Relaxed structures: P4/nmm ThOS(001) on Fdd2 Au2O3(110)

2 cells of ThOS(001) on 1 of Au2O3(110), with [100] along [001]; the film is strained by +4.8% and −3.0% in the plane and −0.6% along its normal. The learned potential PET-MAD placed the film on the substrate, for up to three pairs of terminations. DFT then relaxed up to 6 Å on each side of the interface, with the rest of the substrate held and the rest of the film rigid, and the same atoms of each slab alone.

The interface (24 Au, 52 O, 16 S and 16 Th atoms), relaxed in r2SCAN+rVV10:
108
Lattice="3.8468 0 0 0 8.315 0 0 0 64" pbc="T T F"
O 0.167 3.611 6.899
Au 0.316 5.36 7.799
O 3.359 1.013 8.041
Au 2.754 2.865 8.219
O 2.236 5.011 8.263
O 0.481 6.811 9.284
Au 0.859 0.483 9.406
O 1.38 2.389 9.666
Au 1.891 5.619 10.221
O 2.157 0.024 10.85
O 3.134 4.237 10.86
Au 1.898 2.879 11.575
O 1.437 6.025 12.123
Au 0.94 7.958 12.336
O 0.482 1.623 12.396
O 2.405 3.504 13.441
Au 2.864 5.484 13.501
O 3.367 7.418 13.738
Au 3.825 2.235 14.246
O 1.222 0.893 14.957
O 0.26 5.05 14.957
Au 3.825 7.865 15.668
O 3.367 2.683 16.176
Au 2.864 4.617 16.413
O 2.405 6.597 16.473
O 0.482 0.162 17.518
Au 0.94 2.143 17.577
O 1.444 4.077 17.814
Au 1.902 7.209 18.322
O 2.184 1.709 19.033
O 3.146 5.867 19.033
Au 1.902 4.524 19.744
O 1.444 7.656 20.252
Au 0.94 1.275 20.489
O 0.482 3.256 20.549
O 2.405 5.136 21.594
Au 2.864 7.116 21.654
O 3.367 0.735 21.891
Au 3.825 3.868 22.399
O 1.222 2.525 23.11
O 0.26 6.683 23.11
Au 3.825 1.183 23.821
O 3.367 4.315 24.329
Au 2.864 6.249 24.566
O 2.405 8.229 24.626
O 0.396 1.781 25.671
Au 0.937 3.74 25.738
O 1.529 5.66 26.003
Au 1.801 0.5 26.471
O 2.229 3.156 27.083
O 3.226 7.631 27.08
Au 2.248 6.141 27.838
O 1.306 0.86 28.483
Au 1.273 2.847 28.744
O 0.995 4.794 28.668
O 2.894 6.862 29.594
Au 3.594 0.445 29.928
O 0.422 2.299 30.596
Au 0.549 5.677 30.569
S 2.349 5.122 31.814
S 2.422 0.208 32.011
O 2.313 3.585 32.315
Th 0.424 2.342 32.986
Th 0.446 6.683 33.415
O 0.438 4.505 34.437
O 0.466 0.395 34.558
O 2.373 2.37 34.56
O 2.374 6.622 34.653
Th 2.378 0.427 35.941
Th 2.367 4.439 35.852
S 0.45 2.444 36.97
S 0.45 6.602 36.97
S 2.374 0.366 38.842
S 2.374 4.523 38.842
Th 0.45 2.445 39.914
Th 0.45 6.602 39.914
O 0.449 0.366 41.272
O 2.373 2.445 41.25
O 0.449 4.524 41.272
O 2.373 6.602 41.25
Th 2.373 0.366 42.608
Th 2.373 4.523 42.608
S 0.45 2.444 43.68
S 0.45 6.602 43.68
S 2.374 0.366 45.552
S 2.374 4.523 45.552
Th 0.45 2.445 46.625
Th 0.45 6.602 46.625
O 0.449 0.366 47.982
O 2.373 2.445 47.961
O 0.449 4.524 47.982
O 2.373 6.602 47.961
Th 2.373 0.366 49.318
Th 2.373 4.523 49.318
S 0.45 2.444 50.391
S 0.45 6.602 50.391
S 2.374 0.366 52.262
S 2.374 4.523 52.262
Th 0.45 2.446 53.33
Th 0.45 6.604 53.33
O 0.451 0.366 54.683
O 2.375 2.444 54.651
O 0.451 4.523 54.683
O 2.375 6.601 54.651
Th 2.372 0.361 55.987
Th 2.372 4.518 55.987
S 0.443 2.445 57.105
S 0.443 6.603 57.105

The strained slab of P4/nmm ThOS(001) alone (16 O, 16 S and 16 Th atoms), relaxed in r2SCAN+rVV10:
48
Lattice="3.8468 0 0 0 8.315 0 0 0 38.4" pbc="T T F"
S 2.347 0.346 6.67
S 2.347 4.503 6.673
Th 0.423 2.424 7.808
Th 0.423 6.581 7.808
O 2.347 2.424 9.117
O 2.347 6.582 9.117
O 0.423 0.346 9.181
O 0.423 4.503 9.18
Th 2.347 0.346 10.488
Th 2.347 4.503 10.488
S 0.423 2.424 11.554
S 0.423 6.582 11.554
S 2.348 0.346 13.426
S 2.348 4.503 13.426
Th 0.423 2.425 14.499
Th 0.423 6.582 14.499
O 2.346 2.425 15.834
O 2.346 6.582 15.834
O 0.423 0.346 15.856
O 0.423 4.504 15.856
Th 2.346 0.346 17.192
Th 2.346 4.503 17.192
S 0.423 2.424 18.265
S 0.423 6.582 18.265
S 2.348 0.346 20.136
S 2.348 4.503 20.136
Th 0.423 2.425 21.209
Th 0.423 6.582 21.209
O 2.346 2.425 22.545
O 2.346 6.582 22.545
O 0.423 0.346 22.566
O 0.423 4.504 22.566
Th 2.346 0.346 23.902
Th 2.346 4.503 23.902
S 0.423 2.424 24.975
S 0.423 6.582 24.975
S 2.348 0.346 26.846
S 2.348 4.503 26.846
Th 0.423 2.426 27.914
Th 0.423 6.584 27.914
O 2.348 2.424 29.235
O 2.348 6.581 29.235
O 0.424 0.346 29.267
O 0.424 4.503 29.267
Th 2.345 0.341 30.571
Th 2.345 4.498 30.571
S 0.416 2.425 31.689
S 0.416 6.583 31.689
